Relaxed crystal structures

Zr3Co4Ge2Si2 (Immm), relaxed in r2SCAN:
{"group": "Immm", "cell": {"a": 3.844, "b": 6.45, "c": 12.881}, "sites": [["Zr", "2b", 0, 0.5, 0.5], ["Zr", "4i", 0, 0, 0.37], ["Co", "8l", 0, 0.1972, 0.1798], ["Si", "4j", 0.5, 0, 0.2162], ["Ge", "4g", 0, 0.2988, 0]]}

Zr2NbCo4Ge2Si2 (Immm), relaxed in r2SCAN:
{"group": "Immm", "cell": {"a": 3.825, "b": 6.379, "c": 12.738}, "sites": [["Nb", "2b", 0, 0.5, 0.5], ["Zr", "4i", 0, 0, 0.3703], ["Co", "8l", 0, 0.1958, 0.179], ["Si", "4j", 0.5, 0, 0.2134], ["Ge", "4g", 0, 0.2918, 0]]}

Sc2HfCo4Ge2Si2 (Immm), relaxed in r2SCAN:
{"group": "Immm", "cell": {"a": 3.818, "b": 6.46, "c": 12.743}, "sites": [["Hf", "2b", 0, 0.5, 0.5], ["Sc", "4i", 0, 0, 0.3713], ["Co", "8l", 0, 0.1926, 0.1791], ["Si", "4j", 0.5, 0, 0.2194], ["Ge", "4g", 0, 0.3006, 0]]}

Sc2HfNi4Ge2Si2 (Immm), relaxed in r2SCAN:
{"group": "Immm", "cell": {"a": 3.826, "b": 6.454, "c": 12.75}, "sites": [["Hf", "2b", 0, 0.5, 0.5], ["Sc", "4i", 0, 0, 0.3723], ["Ni", "8l", 0, 0.1963, 0.1815], ["Si", "4j", 0.5, 0, 0.2175], ["Ge", "4g", 0, 0.2989, 0]]}

Zr3Fe4Ge2Si2 (Immm), relaxed in r2SCAN:
{"group": "Immm", "cell": {"a": 3.906, "b": 6.568, "c": 12.99}, "sites": [["Zr", "2b", 0, 0.5, 0.5], ["Zr", "4i", 0, 0, 0.3726], ["Fe", "8l", 0, 0.1864, 0.1782], ["Si", "4j", 0.5, 0, 0.2203], ["Ge", "4g", 0, 0.3004, 0]]}

ScZr2Co4Ge2Si2 (Immm), relaxed in r2SCAN:
{"group": "Immm", "cell": {"a": 3.837, "b": 6.466, "c": 12.871}, "sites": [["Sc", "2b", 0, 0.5, 0.5], ["Zr", "4i", 0, 0, 0.3706], ["Co", "8l", 0, 0.196, 0.1796], ["Si", "4j", 0.5, 0, 0.2174], ["Ge", "4g", 0, 0.3005, 0]]}

Zr3Mo4Ge2Si2 (Immm), relaxed in r2SCAN:
{"group": "Immm", "cell": {"a": 3.539, "b": 7.655, "c": 13.868}, "sites": [["Zr", "2b", 0, 0.5, 0.5], ["Zr", "4i", 0, 0, 0.3811], ["Mo", "8l", 0, 0.2006, 0.1756], ["Si", "4j", 0.5, 0, 0.2309], ["Ge", "4g", 0, 0.2996, 0]]}

Zr3Pd4Ge2Si2 (Immm), relaxed in r2SCAN:
{"group": "Immm", "cell": {"a": 4.004, "b": 6.825, "c": 13.307}, "sites": [["Zr", "2b", 0, 0.5, 0.5], ["Zr", "4i", 0, 0, 0.3765], ["Pd", "8l", 0, 0.2027, 0.1785], ["Si", "4j", 0.5, 0, 0.2135], ["Ge", "4g", 0, 0.306, 0]]}

YZr2Mo4Ge2Si2 (Immm), relaxed in r2SCAN:
{"group": "Immm", "cell": {"a": 3.597, "b": 7.734, "c": 13.915}, "sites": [["Y", "2b", 0, 0.5, 0.5], ["Zr", "4i", 0, 0, 0.3813], ["Mo", "8l", 0, 0.2039, 0.1793], ["Si", "4j", 0.5, 0, 0.2299], ["Ge", "4g", 0, 0.3102, 0]]}

YZr2Nb4Ge2Si2 (Immm), relaxed in r2SCAN:
{"group": "Immm", "cell": {"a": 3.695, "b": 7.918, "c": 14.311}, "sites": [["Y", "2b", 0, 0.5, 0.5], ["Zr", "4i", 0, 0, 0.3854], ["Nb", "8l", 0, 0.1996, 0.1781], ["Si", "4j", 0.5, 0, 0.2382], ["Ge", "4g", 0, 0.311, 0]]}

YSc2Mo4Ge2Si2 (Immm), relaxed in r2SCAN:
{"group": "Immm", "cell": {"a": 3.643, "b": 7.772, "c": 13.727}, "sites": [["Y", "2b", 0, 0.5, 0.5], ["Sc", "4i", 0, 0, 0.3842], ["Mo", "8l", 0, 0.2022, 0.1828], ["Si", "4j", 0.5, 0, 0.2315], ["Ge", "4g", 0, 0.307, 0]]}
